Relaxed crystal structures

Hf2Ta4N3 (P42/mnm), relaxed in r2SCAN:
{"group": "P4_2/mnm", "cell": {"a": 5.182, "c": 9.417}, "sites": [["N", "2a", 0, 0, 0], ["N", "4e", 0, 0, 0.3292], ["Hf", "4f", 0.2914, 0.2914, 0], ["Ta", "8j", 0.2884, 0.2884, 0.3326]]}

Pa2HfSiN2 (I41/amd), relaxed in r2SCAN:
{"group": "I4_1/amd", "origin": 2, "cell": {"a": 3.573, "c": 59.198}, "sites": [["Si", "8e", 0, 0.25, 0.0135], ["Pa", "8e", 0, 0.25, 0.0636], ["N", "8e", 0, 0.25, 0.104], ["Pa", "8e", 0, 0.25, 0.1454], ["N", "8e", 0, 0.25, 0.1865], ["Hf", "8e", 0, 0.25, 0.224]]}

Pa2HfSiN2 (I-4m2), no spin, relaxed in r2SCAN:
{"group": "I-4m2", "cell": {"a": 3.568, "c": 59.182}, "sites": [["Hf", "4f", 0, 0.5, 0.0169], ["Si", "4f", 0, 0.5, 0.9709], ["Si", "4e", 0, 0, 0.0557], ["Pa", "4e", 0, 0, 0.1059], ["N", "4e", 0, 0, 0.1465], ["Pa", "4e", 0, 0, 0.1881], ["N", "4e", 0, 0, 0.2292], ["Pa", "4e", 0, 0, 0.2706], ["N", "4e", 0, 0, 0.3117], ["Pa", "4e", 0, 0, 0.3529], ["N", "4e", 0, 0, 0.3941], ["Hf", "4e", 0, 0, 0.4319]]}

ThPa3Hf2Si2N4 (I-4m2), relaxed in r2SCAN:
{"group": "I-4m2", "cell": {"a": 3.596, "c": 59.542}, "sites": [["Hf", "4f", 0, 0.5, 0.017], ["Si", "4f", 0, 0.5, 0.9712], ["Si", "4e", 0, 0, 0.0552], ["Th", "4e", 0, 0, 0.1057], ["N", "4e", 0, 0, 0.1479], ["Pa", "4e", 0, 0, 0.1887], ["N", "4e", 0, 0, 0.2295], ["Pa", "4e", 0, 0, 0.2705], ["N", "4e", 0, 0, 0.3113], ["Pa", "4e", 0, 0, 0.3522], ["N", "4e", 0, 0, 0.3938], ["Hf", "4e", 0, 0, 0.4325]]}

Pa2HfSiN2 (I-4m2), relaxed in r2SCAN:
{"group": "I-4m2", "cell": {"a": 3.567, "c": 177.304}, "sites": [["Hf", "4f", 0, 0.5, 0.0057], ["Si", "4f", 0, 0.5, 0.9903], ["Si", "4e", 0, 0, 0.0184], ["Hf", "4e", 0, 0, 0.4775], ["Hf", "4e", 0, 0, 0.0338], ["Si", "4e", 0, 0, 0.4622], ["Si", "4f", 0, 0.5, 0.0466], ["Hf", "4f", 0, 0.5, 0.9494], ["Hf", "4f", 0, 0.5, 0.0619], ["Si", "4f", 0, 0.5, 0.9341], ["Si", "4e", 0, 0, 0.0748], ["Hf", "4e", 0, 0, 0.4211], ["Pa", "4e", 0, 0, 0.0916], ["N", "4e", 0, 0, 0.4085], ["N", "4e", 0, 0, 0.1051], ["Pa", "4e", 0, 0, 0.3947], ["Pa", "4e", 0, 0, 0.119], ["N", "4e", 0, 0, 0.3809], ["N", "4e", 0, 0, 0.1328], ["Pa", "4e", 0, 0, 0.3672], ["Pa", "4e", 0, 0, 0.1466], ["N", "4e", 0, 0, 0.3534], ["N", "4e", 0, 0, 0.1604], ["Pa", "4e", 0, 0, 0.3396], ["Pa", "4e", 0, 0, 0.1742], ["N", "4e", 0, 0, 0.3258], ["N", "4e", 0, 0, 0.188], ["Pa", "4e", 0, 0, 0.312], ["Pa", "4e", 0, 0, 0.2017], ["N", "4e", 0, 0, 0.2983], ["N", "4e", 0, 0, 0.2155], ["Pa", "4e", 0, 0, 0.2845], ["Pa", "4e", 0, 0, 0.2293], ["N", "4e", 0, 0, 0.2707], ["N", "4e", 0, 0, 0.2431], ["Pa", "4e", 0, 0, 0.2569]]}

PaHfN2 (P4/mmm), relaxed in r2SCAN:
{"group": "P4/mmm", "cell": {"a": 3.374, "c": 4.739}, "sites": [["Hf", "1a", 0, 0, 0], ["Pa", "1d", 0.5, 0.5, 0.5], ["N", "1c", 0.5, 0.5, 0], ["N", "1b", 0, 0, 0.5]]}

Hf2SiB (I41md), relaxed in r2SCAN:
{"group": "I4_1md", "cell": {"a": 3.536, "c": 18.965}, "sites": [["Si", "4a", 0, 0, 0.0337], ["Hf", "4a", 0, 0, 0.1783], ["Hf", "4a", 0, 0, 0.5762], ["B", "4a", 0, 0, 0.716]]}

Pa2HfSiN2 (P63/mmc), relaxed in r2SCAN:
{"group": "P6_3/mmc", "cell": {"a": 3.203, "c": 21.364}, "sites": [["Hf", "2a", 0, 0, 0], ["Pa", "4f", "1/3", "2/3", 0.1367], ["Si", "2b", 0, 0, 0.25], ["N", "4f", "1/3", "2/3", 0.5582]]}

Pa2HfSiN2 (Pmmn), relaxed in r2SCAN:
{"group": "Pmmn", "origin": 2, "cell": {"a": 3.578, "b": 3.556, "c": 88.613}, "sites": [["Hf", "2b", 0.25, 0.75, 0.0114], ["Si", "2b", 0.25, 0.75, 0.9806], ["Si", "2a", 0.25, 0.25, 0.0368], ["Hf", "2a", 0.25, 0.25, 0.9551], ["Hf", "2a", 0.25, 0.25, 0.0675], ["Si", "2a", 0.25, 0.25, 0.9243], ["Si", "2b", 0.25, 0.75, 0.0931], ["Hf", "2b", 0.25, 0.75, 0.8989], ["Hf", "2b", 0.25, 0.75, 0.1238], ["Si", "2b", 0.25, 0.75, 0.8681], ["Si", "2a", 0.25, 0.25, 0.1497], ["Hf", "2a", 0.25, 0.25, 0.8422], ["Pa", "2a", 0.25, 0.25, 0.1832], ["N", "2a", 0.25, 0.25, 0.8169], ["N", "2a", 0.25, 0.25, 0.2103], ["Pa", "2a", 0.25, 0.25, 0.7893], ["Pa", "2a", 0.25, 0.25, 0.2381], ["N", "2a", 0.25, 0.25, 0.7618], ["N", "2a", 0.25, 0.25, 0.2656], ["Pa", "2a", 0.25, 0.25, 0.7343], ["Pa", "2a", 0.25, 0.25, 0.2932], ["N", "2a", 0.25, 0.25, 0.7067], ["N", "2a", 0.25, 0.25, 0.3208], ["Pa", "2a", 0.25, 0.25, 0.6792], ["Pa", "2a", 0.25, 0.25, 0.3484], ["N", "2a", 0.25, 0.25, 0.6516], ["N", "2a", 0.25, 0.25, 0.3759], ["Pa", "2a", 0.25, 0.25, 0.6241], ["Pa", "2a", 0.25, 0.25, 0.4035], ["N", "2a", 0.25, 0.25, 0.5965], ["N", "2a", 0.25, 0.25, 0.4311], ["Pa", "2a", 0.25, 0.25, 0.5689], ["Pa", "2a", 0.25, 0.25, 0.4586], ["N", "2a", 0.25, 0.25, 0.5414], ["N", "2a", 0.25, 0.25, 0.4862], ["Pa", "2a", 0.25, 0.25, 0.5138]]}
